Relaxed structures from a DFT study of N on S's site beside a vacancy of S in the same plane in free-standing monolayer 2H-MoS2

They can include metastable forms and reference structures, such as a clean host or a free molecule. Learned potentials proposed many of the starting structures, and made any amorphous part.

A slab (Mo36NS70, charge -1, net moment 2 μB), relaxed in r2SCAN+rVV10:
107
Lattice="19.0338 0 0 -9.5169 16.4837 0 0 0 19" pbc="T T F"
S -0.017 1.806 7.793
S 1.628 4.585 7.936
S 3.187 1.826 8.001
S 15.865 1.826 7.988
S -1.592 4.569 7.996
S 14.239 4.581 8.002
S -3.184 7.341 8.007
S 0.01 7.358 7.983
S -7.936 15.56 8.031
S 7.93 15.564 8.039
S 6.351 1.831 8.068
S 9.516 1.832 8.085
S 12.687 1.831 8.067
S 4.774 4.583 8.053
S 7.933 4.579 8.09
S 11.092 4.578 8.083
S 3.183 7.329 8.058
S 6.349 7.327 8.09
S 9.513 7.326 8.098
S 12.68 7.327 8.077
S -4.764 10.078 8.074
S -1.586 10.08 8.063
S 1.593 10.083 8.068
S 4.763 10.075 8.091
S 7.93 10.073 8.099
S 11.099 10.073 8.093
S -6.347 12.819 8.077
S -3.171 12.821 8.077
S 0.003 12.824 8.081
S 3.175 12.821 8.087
S 6.348 12.821 8.087
S 9.514 12.816 8.079
S -4.748 15.561 8.055
S -1.582 15.567 8.08
S 1.585 15.567 8.082
S 4.754 15.562 8.062
Mo 0.003 0.104 9.533
Mo -1.473 2.695 9.48
Mo 1.499 2.72 9.463
Mo 0.042 5.471 9.458
Mo 15.834 5.471 9.507
Mo 3.162 0.009 9.579
Mo 6.338 0.002 9.624
Mo 9.518 0.001 9.639
Mo 12.699 0.003 9.625
Mo 15.873 0.014 9.588
Mo 4.739 2.748 9.596
Mo 7.925 2.744 9.639
Mo 11.109 2.747 9.634
Mo 14.304 2.768 9.58
Mo 3.159 5.47 9.583
Mo 6.338 5.489 9.637
Mo 9.517 5.491 9.649
Mo 12.698 5.485 9.621
Mo -4.749 8.233 9.612
Mo -1.583 8.215 9.58
Mo 1.577 8.229 9.595
Mo 4.753 8.234 9.636
Mo 11.105 8.24 9.646
Mo -6.343 10.992 9.639
Mo -3.171 10.985 9.626
Mo 0.001 10.984 9.625
Mo 3.171 10.986 9.64
Mo 9.517 10.995 9.648
Mo -4.761 13.742 9.627
Mo -1.586 13.736 9.635
Mo 1.588 13.737 9.64
Mo 4.764 13.745 9.636
Mo -7.939 13.751 9.619
Mo 7.941 13.756 9.626
Mo 7.928 8.241 9.654
Mo 6.345 10.995 9.65
N -0.031 1.884 10.503
S 3.068 1.854 11.102
S 15.977 1.899 11.079
S 1.483 4.498 11.084
S 14.348 4.567 11.143
S -3.137 7.246 11.121
S -0.02 7.224 11.099
S -7.967 15.642 11.132
S 7.971 15.647 11.14
S 6.31 1.834 11.176
S 9.52 1.832 11.193
S 12.733 1.844 11.165
S 4.719 4.562 11.164
S 7.921 4.572 11.198
S 11.121 4.574 11.192
S 3.141 7.29 11.158
S 6.33 7.317 11.199
S 9.521 7.323 11.206
S 12.711 7.315 11.18
S -1.584 10.035 11.162
S 1.575 10.045 11.177
S -4.747 10.058 11.182
S 4.751 10.067 11.197
S 7.93 10.079 11.207
S 11.11 10.077 11.2
S -6.352 12.841 11.184
S -3.177 12.818 11.185
S -0.002 12.812 11.189
S 3.176 12.823 11.194
S 6.356 12.845 11.193
S 9.521 12.848 11.188
S -4.786 15.588 11.166
S -1.595 15.571 11.188
S 1.596 15.574 11.19
S 4.785 15.594 11.172

A slab (Mo36NS70, charge -1), relaxed in HSE06:
107
Lattice="18.902 0 0 -9.451 16.3696 0 0 0 19" pbc="T T F"
S -0.019 1.796 7.791
S -1.578 4.517 7.943
S 3.159 1.822 8.011
S 15.765 1.818 7.986
S 1.561 4.573 7.982
S 14.182 4.568 8.031
S -3.164 7.255 8.023
S 0.015 7.261 8.014
S -7.879 15.448 8.031
S 7.876 15.449 8.035
S 6.303 1.827 8.081
S 9.452 1.826 8.097
S 12.604 1.824 8.069
S 4.722 4.56 8.077
S 7.876 4.554 8.11
S 11.028 4.556 8.098
S 3.153 7.274 8.087
S 6.299 7.278 8.115
S 9.448 7.277 8.119
S 12.595 7.277 8.095
S -4.73 9.997 8.087
S -1.574 10.01 8.064
S 1.582 9.997 8.088
S 4.728 10 8.113
S 7.873 9.999 8.118
S 11.024 9.999 8.108
S -6.303 12.725 8.084
S -3.149 12.732 8.083
S 0.006 12.734 8.089
S 3.155 12.727 8.101
S 6.303 12.728 8.099
S 9.449 12.72 8.088
S -4.716 15.455 8.061
S -1.57 15.463 8.088
S 1.579 15.462 8.091
S 4.726 15.455 8.07
Mo -0.005 0.099 9.513
Mo -1.461 2.692 9.457
Mo 1.475 2.704 9.465
Mo -3.075 5.43 9.518
Mo -0.067 5.421 9.5
Mo 3.135 0.01 9.576
Mo 6.292 0.004 9.623
Mo 9.455 0.004 9.638
Mo 12.619 0.009 9.623
Mo 15.775 0.02 9.58
Mo 4.699 2.734 9.603
Mo 7.87 2.729 9.644
Mo 11.041 2.732 9.635
Mo 14.217 2.758 9.569
Mo 3.116 5.44 9.603
Mo 12.627 5.458 9.626
Mo -4.709 8.164 9.622
Mo -1.574 8.151 9.571
Mo 1.56 8.158 9.616
Mo -6.296 10.912 9.643
Mo -3.148 10.905 9.623
Mo -0.001 10.903 9.626
Mo 3.146 10.907 9.65
Mo -4.729 13.646 9.624
Mo -1.575 13.641 9.632
Mo 1.579 13.643 9.641
Mo -7.884 13.654 9.616
Mo 4.733 13.652 9.639
Mo 7.887 13.659 9.623
Mo 6.286 5.453 9.651
Mo 9.457 5.455 9.659
Mo 4.714 8.176 9.655
Mo 7.873 8.183 9.668
Mo 11.033 8.183 9.657
Mo 6.301 10.918 9.66
Mo 9.452 10.917 9.655
N -0.037 1.882 10.484
S 3.036 1.843 11.094
S 15.873 1.905 11.069
S 1.427 4.467 11.079
S 14.296 4.546 11.12
S -3.084 7.19 11.128
S -0.058 7.173 11.113
S -1.575 9.96 11.148
S -7.922 15.537 11.117
S 7.923 15.544 11.126
S 6.264 1.822 11.17
S 9.46 1.822 11.184
S 12.66 1.842 11.152
S 4.673 4.53 11.167
S 7.867 4.54 11.198
S 11.06 4.543 11.188
S 3.112 7.238 11.176
S 6.285 7.265 11.206
S 9.458 7.272 11.209
S 12.631 7.263 11.185
S -4.708 9.984 11.176
S 1.556 9.973 11.178
S 4.716 10.001 11.202
S 7.877 10.011 11.209
S 11.036 10.009 11.2
S -3.155 12.728 11.171
S -0.003 12.723 11.178
S 3.155 12.738 11.189
S -6.308 12.753 11.175
S 6.316 12.762 11.188
S 9.456 12.762 11.18
S -4.757 15.481 11.153
S -1.584 15.464 11.176
S 1.591 15.471 11.179
S 4.764 15.497 11.16

A slab (Mo36NS70, charge -2, net moment 1 μB), relaxed in r2SCAN+rVV10:
107
Lattice="19.0338 0 0 -9.5169 16.4837 0 0 0 19" pbc="T T F"
S -0.014 1.82 7.781
S -1.588 4.572 7.926
S 1.614 4.581 7.946
S 3.184 1.828 8.01
S 15.874 1.837 7.983
S 14.246 4.581 7.999
S -3.178 7.325 8.011
S 0.007 7.349 7.99
S -7.938 15.563 8.033
S 7.934 15.567 8.039
S 6.349 1.831 8.077
S 9.513 1.831 8.091
S 12.681 1.827 8.06
S 4.769 4.583 8.065
S 7.931 4.58 8.102
S 11.093 4.579 8.087
S 3.179 7.325 8.07
S 6.346 7.328 8.106
S 9.513 7.326 8.11
S 12.682 7.326 8.083
S -4.762 10.072 8.082
S -1.586 10.083 8.064
S 1.593 10.079 8.08
S 4.761 10.076 8.107
S 7.928 10.074 8.114
S 11.101 10.073 8.105
S -6.347 12.819 8.085
S -3.171 12.822 8.085
S 0.004 12.825 8.09
S 3.177 12.823 8.1
S 6.347 12.824 8.098
S 9.513 12.816 8.088
S -4.75 15.562 8.063
S -1.583 15.567 8.088
S 1.586 15.566 8.09
S 4.762 15.57 8.07
Mo -0.006 0.119 9.523
Mo -1.483 2.74 9.456
Mo 1.485 2.714 9.471
Mo 15.875 5.434 9.489
Mo -0.003 5.456 9.455
Mo 3.159 0.011 9.585
Mo 6.337 0.001 9.632
Mo 9.518 0.001 9.645
Mo 12.701 0.008 9.629
Mo 15.885 0.034 9.589
Mo 4.738 2.749 9.606
Mo 7.924 2.743 9.648
Mo 11.111 2.745 9.636
Mo 14.301 2.769 9.567
Mo 3.15 5.469 9.591
Mo 6.334 5.488 9.65
Mo 12.705 5.484 9.619
Mo -4.743 8.221 9.615
Mo -1.582 8.215 9.577
Mo 1.573 8.221 9.604
Mo -6.34 10.99 9.648
Mo -3.169 10.984 9.632
Mo -0.002 10.983 9.632
Mo -4.762 13.743 9.634
Mo -1.587 13.736 9.643
Mo 1.588 13.739 9.649
Mo -7.939 13.753 9.624
Mo 4.767 13.754 9.647
Mo 7.941 13.761 9.632
Mo 9.519 5.489 9.658
Mo 4.748 8.233 9.65
Mo 7.928 8.241 9.668
Mo 11.109 8.238 9.655
Mo 3.168 10.988 9.652
Mo 6.344 10.998 9.664
Mo 9.518 10.996 9.659
N -0.034 1.898 10.504
S 3.063 1.856 11.109
S 15.984 1.943 11.089
S 1.449 4.497 11.084
S 14.378 4.561 11.134
S -3.119 7.214 11.114
S -0.04 7.209 11.102
S -7.979 15.651 11.134
S 7.978 15.664 11.143
S 6.308 1.833 11.185
S 9.523 1.833 11.198
S 12.74 1.851 11.162
S 4.708 4.562 11.174
S 7.922 4.57 11.207
S 11.133 4.571 11.195
S 3.132 7.284 11.17
S 6.328 7.315 11.212
S 9.524 7.32 11.216
S 12.721 7.307 11.184
S -4.74 10.048 11.187
S -1.585 10.029 11.165
S 1.569 10.04 11.185
S 4.748 10.068 11.21
S 7.931 10.081 11.219
S 11.113 10.076 11.209
S -6.353 12.842 11.192
S -3.177 12.817 11.191
S -0.003 12.811 11.197
S 3.177 12.829 11.203
S 6.359 12.854 11.204
S 9.521 12.853 11.195
S -4.79 15.589 11.172
S -1.595 15.571 11.195
S 1.6 15.578 11.196
S 4.797 15.613 11.177

A slab (Mo36NS70, charge -2, net moment 3 μB), relaxed in r2SCAN+rVV10:
107
Lattice="19.0338 0 0 -9.5169 16.4837 0 0 0 19" pbc="T T F"
S 0.039 1.787 7.769
S 3.191 1.828 8.032
S 15.837 1.805 7.979
S -1.588 4.579 8.025
S 1.623 4.566 7.983
S 14.229 4.57 8.014
S -3.186 7.369 8.009
S 0.015 7.376 8
S -7.919 15.544 8.03
S 7.931 15.552 8.039
S 6.352 1.831 8.1
S 9.516 1.83 8.118
S 12.686 1.827 8.094
S 4.768 4.581 8.091
S 7.927 4.575 8.124
S 11.087 4.573 8.107
S 3.176 7.321 8.095
S 6.341 7.322 8.124
S 9.508 7.32 8.123
S 12.678 7.326 8.094
S -4.763 10.086 8.087
S -1.582 10.095 8.079
S 1.594 10.088 8.096
S 4.756 10.069 8.121
S 7.923 10.065 8.122
S 11.099 10.069 8.109
S -6.34 12.816 8.088
S -3.165 12.829 8.096
S 0.006 12.831 8.107
S 3.173 12.822 8.116
S 6.339 12.813 8.104
S 9.514 12.804 8.088
S -4.741 15.562 8.076
S -1.578 15.571 8.11
S 1.586 15.568 8.112
S 4.75 15.558 8.083
Mo -1.488 2.644 9.419
Mo 0.016 0.097 9.516
Mo 1.491 2.686 9.503
Mo 0.029 5.511 9.485
Mo 15.822 5.512 9.502
Mo 3.165 0.001 9.596
Mo 15.873 0.021 9.594
Mo 4.744 2.745 9.632
Mo 14.314 2.757 9.6
Mo 3.151 5.465 9.622
Mo 12.696 5.482 9.635
Mo -4.748 8.243 9.623
Mo -1.583 8.232 9.594
Mo 1.571 8.238 9.626
Mo -3.171 10.993 9.643
Mo -4.759 13.741 9.645
Mo 7.94 13.743 9.631
Mo 11.098 13.738 9.625
Mo 6.34 -0.001 9.653
Mo 9.52 0 9.671
Mo 12.701 0.001 9.653
Mo 7.926 2.74 9.673
Mo 11.112 2.744 9.663
Mo 6.333 5.486 9.672
Mo 9.516 5.488 9.677
Mo 4.746 8.232 9.67
Mo 7.925 8.237 9.681
Mo 11.105 8.238 9.664
Mo -6.342 10.993 9.653
Mo 0.001 10.992 9.65
Mo 3.169 10.989 9.669
Mo 6.341 10.992 9.673
Mo 9.516 10.989 9.663
Mo -1.585 13.739 9.661
Mo 1.588 13.74 9.67
Mo 4.765 13.745 9.66
N -0.017 1.829 10.509
S 3.075 1.841 11.134
S 16.004 1.906 11.112
S 1.457 4.492 11.109
S 14.361 4.576 11.148
S -0.033 7.247 11.135
S -3.139 7.261 11.136
S -7.975 15.63 11.139
S 7.983 15.647 11.133
S 6.312 1.828 11.21
S 9.525 1.831 11.225
S 12.745 1.847 11.189
S 4.714 4.558 11.2
S 7.922 4.57 11.23
S 11.128 4.574 11.217
S 3.131 7.289 11.191
S 6.328 7.316 11.231
S 9.524 7.323 11.229
S 12.717 7.314 11.191
S -1.588 10.044 11.18
S -4.748 10.063 11.197
S 1.571 10.053 11.206
S 4.75 10.068 11.226
S 7.931 10.079 11.227
S 11.111 10.076 11.215
S -6.354 12.839 11.198
S -3.178 12.82 11.206
S -0.002 12.816 11.217
S 3.18 12.828 11.221
S 6.362 12.847 11.212
S 9.521 12.845 11.196
S -4.789 15.582 11.188
S -1.594 15.569 11.217
S 1.601 15.576 11.221
S 4.799 15.6 11.193

A slab (Mo36NS70, charge -2, net moment 1 μB), relaxed in HSE06:
107
Lattice="18.902 0 0 -9.451 16.3696 0 0 0 19" pbc="T T F"
S -0.015 1.805 7.791
S -1.574 4.541 7.933
S 3.163 1.813 8.016
S 15.767 1.823 7.988
S 1.608 4.547 7.951
S 14.143 4.547 8.001
S -3.156 7.282 8.014
S 0.007 7.304 7.994
S -7.881 15.453 8.038
S 7.878 15.456 8.043
S 6.306 1.818 8.083
S 9.447 1.818 8.098
S 12.593 1.813 8.066
S 7.877 4.548 8.108
S 11.016 4.547 8.093
S 4.739 4.551 8.07
S 3.159 7.275 8.076
S 6.303 7.277 8.112
S 9.447 7.275 8.116
S 12.593 7.276 8.088
S -4.729 10.006 8.087
S -1.575 10.016 8.071
S 1.582 10.012 8.086
S 4.729 10.005 8.113
S 7.874 10.003 8.12
S 11.024 10.003 8.11
S -6.303 12.73 8.091
S -3.149 12.734 8.092
S 0.004 12.737 8.097
S 3.155 12.734 8.107
S 6.303 12.734 8.104
S 9.448 12.725 8.094
S -4.716 15.453 8.069
S -1.571 15.46 8.096
S 1.575 15.458 8.097
S 4.728 15.46 8.075
Mo -0.006 0.114 9.519
Mo -1.471 2.716 9.452
Mo 1.476 2.693 9.47
Mo 0.006 5.42 9.452
Mo 15.76 5.402 9.48
Mo 3.138 0.009 9.583
Mo 6.293 0.001 9.631
Mo 9.452 0.001 9.645
Mo 12.613 0.007 9.627
Mo 15.773 0.031 9.586
Mo 4.707 2.73 9.603
Mo 7.87 2.724 9.646
Mo 11.034 2.727 9.633
Mo 14.203 2.748 9.564
Mo 3.132 5.431 9.589
Mo 12.616 5.446 9.616
Mo 6.292 5.45 9.647
Mo -4.711 8.168 9.611
Mo -1.572 8.162 9.576
Mo 1.564 8.167 9.601
Mo 4.717 8.176 9.648
Mo -6.296 10.914 9.646
Mo -3.148 10.909 9.631
Mo -0.001 10.908 9.632
Mo -4.729 13.647 9.633
Mo -1.575 13.641 9.643
Mo 1.577 13.644 9.648
Mo -7.885 13.656 9.622
Mo 4.734 13.657 9.645
Mo 7.887 13.662 9.629
Mo 9.454 5.452 9.656
Mo 7.874 8.183 9.665
Mo 11.031 8.181 9.653
Mo 3.148 10.912 9.651
Mo 6.301 10.921 9.661
Mo 9.452 10.918 9.657
N -0.034 1.884 10.494
S 3.043 1.842 11.098
S 15.871 1.924 11.079
S 1.447 4.466 11.075
S 14.278 4.53 11.121
S -3.1 7.167 11.101
S -0.037 7.162 11.09
S -7.925 15.541 11.123
S 7.923 15.554 11.13
S 6.265 1.821 11.175
S 9.458 1.821 11.188
S 12.653 1.838 11.151
S 4.678 4.53 11.163
S 7.868 4.539 11.197
S 11.056 4.54 11.184
S 3.112 7.234 11.159
S 6.285 7.265 11.202
S 9.459 7.27 11.206
S 12.634 7.257 11.173
S -4.709 9.979 11.177
S -1.575 9.961 11.155
S 1.56 9.971 11.175
S 4.716 9.998 11.2
S 7.877 10.011 11.209
S 11.037 10.006 11.199
S -3.156 12.728 11.182
S -0.002 12.723 11.188
S 3.157 12.74 11.194
S -6.31 12.752 11.182
S 6.316 12.764 11.193
S 9.455 12.763 11.184
S -4.757 15.48 11.163
S -1.584 15.464 11.186
S 1.589 15.471 11.186
S 4.764 15.504 11.166

A slab (Mo36NS70, charge +1), relaxed in rev-vdW-DF2:
107
Lattice="19.0201 0 0 -9.5101 16.4719 0 0 0 19" pbc="T T F"
S -0.023 1.819 7.773
S -1.594 4.585 7.917
S 3.186 1.83 8
S 15.856 1.827 7.979
S 1.582 4.617 7.967
S 14.267 4.602 8.007
S -3.191 7.313 8.001
S 0.017 7.32 7.986
S -1.583 10.073 8.041
S -7.921 15.544 8.025
S -4.737 15.549 8.04
S 7.915 15.549 8.037
S 6.349 1.837 8.065
S 9.513 1.84 8.076
S 12.681 1.838 8.061
S 4.749 4.591 8.068
S 7.924 4.585 8.087
S 11.095 4.585 8.079
S 3.176 7.329 8.067
S 6.34 7.323 8.091
S 9.505 7.322 8.093
S 12.67 7.322 8.069
S -4.762 10.062 8.06
S 1.593 10.069 8.059
S 4.758 10.063 8.086
S 7.922 10.062 8.092
S 11.088 10.061 8.082
S -6.337 12.802 8.065
S -3.164 12.809 8.057
S 0.006 12.814 8.063
S 3.171 12.807 8.075
S 6.336 12.804 8.081
S 9.504 12.803 8.069
S 4.744 15.548 8.052
S -1.575 15.56 8.063
S 1.585 15.559 8.067
Mo 0.005 0.093 9.536
Mo 1.488 2.717 9.475
Mo -1.5 2.758 9.456
Mo -3.121 5.469 9.523
Mo -0.05 5.46 9.498
Mo 3.169 0.008 9.58
Mo 6.338 0.001 9.622
Mo 9.514 0.005 9.637
Mo 12.689 0.008 9.625
Mo 15.851 0.019 9.592
Mo 4.733 2.743 9.608
Mo 7.923 2.749 9.644
Mo 11.107 2.753 9.639
Mo 14.318 2.762 9.578
Mo 3.127 5.485 9.613
Mo 12.706 5.49 9.63
Mo -4.746 8.223 9.618
Mo -1.583 8.203 9.567
Mo 1.57 8.224 9.612
Mo -6.337 10.978 9.638
Mo -3.168 10.972 9.619
Mo 0 10.974 9.622
Mo 3.166 10.977 9.645
Mo -7.927 13.736 9.615
Mo -4.752 13.728 9.621
Mo -1.583 13.726 9.628
Mo 1.586 13.728 9.637
Mo 4.756 13.733 9.639
Mo 7.926 13.747 9.627
Mo 6.326 5.488 9.652
Mo 9.514 5.491 9.657
Mo 4.747 8.231 9.652
Mo 7.922 8.236 9.664
Mo 11.098 8.234 9.652
Mo 6.338 10.982 9.657
Mo 9.51 10.987 9.651
N -0.039 1.881 10.438
S 3.076 1.846 11.118
S 15.971 1.908 11.095
S 1.44 4.503 11.091
S 14.375 4.571 11.139
S -3.117 7.246 11.128
S -0.047 7.23 11.12
S -7.95 15.616 11.132
S 7.949 15.63 11.143
S 6.315 1.828 11.19
S 9.518 1.833 11.207
S 12.731 1.85 11.175
S 4.707 4.559 11.188
S 7.917 4.572 11.22
S 11.123 4.575 11.209
S 3.134 7.302 11.191
S 6.327 7.314 11.226
S 9.516 7.319 11.227
S 12.703 7.314 11.202
S -1.584 10.025 11.167
S 1.567 10.047 11.196
S -4.74 10.051 11.193
S 4.745 10.064 11.221
S 7.926 10.073 11.227
S 11.103 10.071 11.216
S -6.338 12.825 11.189
S -3.168 12.804 11.19
S -0.004 12.803 11.197
S 3.168 12.815 11.208
S 6.345 12.832 11.206
S 9.515 12.837 11.199
S -4.77 15.568 11.177
S -1.588 15.557 11.196
S 1.594 15.565 11.201
S 4.771 15.583 11.188

A slab (Mo81NS160, charge +1), relaxed in r2SCAN+rVV10:
242
Lattice="28.5506 0 0 -14.2753 24.7256 0 0 0 19" pbc="T T F"
S -0.023 1.82 7.759
S -1.595 4.587 7.915
S 3.187 1.831 7.996
S 25.383 1.829 7.973
S 1.581 4.619 7.96
S 23.796 4.603 8.007
S -3.193 7.32 8.002
S 0.016 7.327 7.985
S -12.685 23.798 8.022
S -9.496 23.799 8.048
S 12.679 23.803 8.032
S 6.353 1.836 8.073
S 9.521 1.839 8.104
S 12.691 1.839 8.117
S 15.863 1.839 8.115
S 19.033 1.838 8.099
S 22.205 1.838 8.066
S 4.75 4.594 8.07
S 7.928 4.587 8.103
S 11.102 4.585 8.12
S 14.275 4.585 8.123
S 17.449 4.585 8.114
S 20.622 4.587 8.088
S 3.176 7.335 8.07
S 6.345 7.33 8.103
S 9.516 7.329 8.123
S 12.687 7.329 8.128
S 15.859 7.328 8.124
S 19.029 7.328 8.108
S 22.197 7.329 8.076
S -4.767 10.074 8.073
S -1.587 10.084 8.051
S 1.592 10.079 8.07
S 4.763 10.073 8.103
S 7.932 10.072 8.123
S 11.102 10.073 8.13
S 14.272 10.072 8.129
S 17.443 10.072 8.12
S 20.613 10.072 8.102
S -6.35 12.819 8.099
S -3.175 12.824 8.085
S 0.004 12.827 8.085
S 3.178 12.82 8.103
S 6.348 12.818 8.119
S 9.517 12.817 8.127
S 12.687 12.817 8.128
S 15.858 12.817 8.123
S 19.029 12.817 8.113
S -7.934 15.563 8.106
S -4.76 15.567 8.1
S -1.584 15.571 8.098
S 1.591 15.569 8.105
S 4.762 15.566 8.115
S 7.933 15.564 8.121
S 11.102 15.563 8.121
S 14.272 15.563 8.117
S 17.444 15.563 8.112
S -9.516 18.308 8.098
S -6.342 18.311 8.1
S -3.169 18.315 8.103
S 0.004 18.317 8.108
S 3.176 18.315 8.112
S 6.346 18.312 8.113
S 9.516 18.31 8.11
S 12.686 18.309 8.104
S 15.859 18.308 8.098
S -11.096 21.051 8.074
S -7.921 21.055 8.085
S -4.751 21.061 8.099
S -1.582 21.065 8.108
S 1.589 21.065 8.111
S 4.758 21.062 8.107
S 7.926 21.057 8.097
S 11.097 21.056 8.086
S 14.271 21.054 8.071
S -6.331 23.809 8.086
S -3.166 23.814 8.106
S 0.003 23.815 8.113
S 3.172 23.814 8.108
S 6.338 23.81 8.089
S 9.502 23.801 8.057
Mo -1.495 2.754 9.435
Mo 0.003 0.101 9.515
Mo 1.484 2.716 9.453
Mo -3.121 5.473 9.509
Mo -0.05 5.462 9.48
Mo 3.167 0.01 9.567
Mo 6.338 0.001 9.622
Mo 22.219 0.01 9.622
Mo 25.383 0.021 9.576
Mo 4.731 2.743 9.597
Mo 7.918 2.75 9.649
Mo 20.639 2.755 9.638
Mo 23.848 2.763 9.565
Mo 3.124 5.487 9.599
Mo 6.322 5.49 9.648
Mo 22.239 5.493 9.622
Mo -4.747 8.227 9.613
Mo -1.584 8.206 9.558
Mo 1.568 8.226 9.603
Mo 4.745 8.233 9.649
Mo -6.34 10.981 9.649
Mo -3.171 10.976 9.623
Mo -0.003 10.978 9.622
Mo 3.164 10.979 9.65
Mo -1.586 13.73 9.644
Mo -11.105 19.235 9.645
Mo 14.274 19.242 9.647
Mo -12.692 21.991 9.604
Mo -9.517 21.984 9.624
Mo -6.345 21.98 9.645
Mo 9.521 21.99 9.635
Mo 12.691 22.003 9.614
Mo 9.514 0.003 9.654
Mo 12.69 0.004 9.668
Mo 15.866 0.005 9.668
Mo 19.043 0.007 9.654
Mo 11.099 2.75 9.67
Mo 14.278 2.751 9.675
Mo 17.457 2.752 9.666
Mo 9.507 5.494 9.672
Mo 12.687 5.496 9.681
Mo 15.866 5.496 9.677
Mo 19.048 5.495 9.661
Mo 7.921 8.238 9.674
Mo 11.099 8.241 9.684
Mo 14.275 8.242 9.684
Mo 17.452 8.241 9.675
Mo 20.629 8.237 9.653
Mo 6.339 10.984 9.673
Mo 9.513 10.986 9.684
Mo 12.688 10.988 9.686
Mo 15.862 10.988 9.681
Mo 19.036 10.986 9.669
Mo -7.93 13.732 9.663
Mo -4.757 13.73 9.65
Mo 1.584 13.73 9.654
Mo 4.757 13.732 9.669
Mo 7.93 13.734 9.68
Mo 11.102 13.736 9.683
Mo 14.275 13.737 9.68
Mo 17.447 13.735 9.673
Mo -9.518 16.483 9.662
Mo -6.345 16.481 9.658
Mo -3.172 16.481 9.656
Mo 0.001 16.481 9.659
Mo 3.173 16.482 9.667
Mo 6.346 16.483 9.673
Mo 9.518 16.486 9.675
Mo 12.689 16.487 9.671
Mo 15.86 16.486 9.666
Mo -7.932 19.231 9.65
Mo -4.758 19.231 9.656
Mo -1.585 19.231 9.662
Mo 1.588 19.232 9.666
Mo 4.762 19.233 9.667
Mo 7.934 19.236 9.664
Mo 11.105 19.238 9.656
Mo -3.172 21.98 9.66
Mo 0.002 21.981 9.666
Mo 3.177 21.983 9.665
Mo 6.35 21.985 9.654
N -0.039 1.883 10.416
S 3.068 1.849 11.09
S 25.507 1.911 11.065
S 1.433 4.499 11.061
S 23.911 4.571 11.113
S -3.116 7.246 11.106
S -0.049 7.229 11.095
S -12.72 23.877 11.104
S 12.718 23.891 11.113
S 6.305 1.831 11.175
S 9.5 1.832 11.213
S 12.686 1.833 11.227
S 15.871 1.835 11.225
S 19.061 1.839 11.208
S 22.268 1.853 11.157
S 4.698 4.558 11.164
S 7.904 4.573 11.212
S 11.093 4.577 11.23
S 14.278 4.579 11.234
S 17.465 4.58 11.224
S 20.662 4.578 11.195
S 3.128 7.3 11.169
S 6.319 7.312 11.214
S 9.504 7.321 11.233
S 12.687 7.324 11.24
S 15.868 7.325 11.236
S 19.051 7.322 11.219
S 22.237 7.314 11.185
S -4.739 10.048 11.184
S -1.585 10.024 11.153
S 1.563 10.044 11.181
S 4.739 10.059 11.213
S 7.919 10.067 11.234
S 11.099 10.071 11.241
S 14.277 10.073 11.24
S 17.455 10.072 11.232
S 20.634 10.066 11.213
S -6.337 12.81 11.21
S -3.168 12.799 11.194
S -0.007 12.799 11.195
S 3.161 12.807 11.213
S 6.337 12.815 11.23
S 9.514 12.82 11.239
S 12.689 12.823 11.239
S 15.864 12.823 11.234
S 19.039 12.819 11.225
S -7.929 15.567 11.217
S -4.757 15.56 11.211
S -1.587 15.557 11.208
S 1.583 15.56 11.216
S 4.756 15.565 11.226
S 7.931 15.571 11.232
S 11.105 15.575 11.233
S 14.277 15.576 11.229
S 17.449 15.573 11.223
S -9.52 18.324 11.208
S -6.347 18.317 11.211
S -3.174 18.312 11.214
S -0.001 18.312 11.218
S 3.174 18.316 11.223
S 6.349 18.321 11.224
S 9.522 18.328 11.221
S 12.694 18.332 11.214
S 15.861 18.331 11.208
S -11.11 21.087 11.178
S -7.939 21.073 11.195
S -4.764 21.065 11.209
S -1.587 21.063 11.218
S 1.59 21.065 11.221
S 4.767 21.071 11.218
S 7.942 21.079 11.207
S 11.115 21.093 11.188
S 14.279 21.098 11.176
S -9.542 23.829 11.16
S -6.36 23.815 11.196
S -3.179 23.812 11.216
S 0.002 23.813 11.223
S 3.184 23.817 11.218
S 6.367 23.826 11.199
S 9.542 23.843 11.167
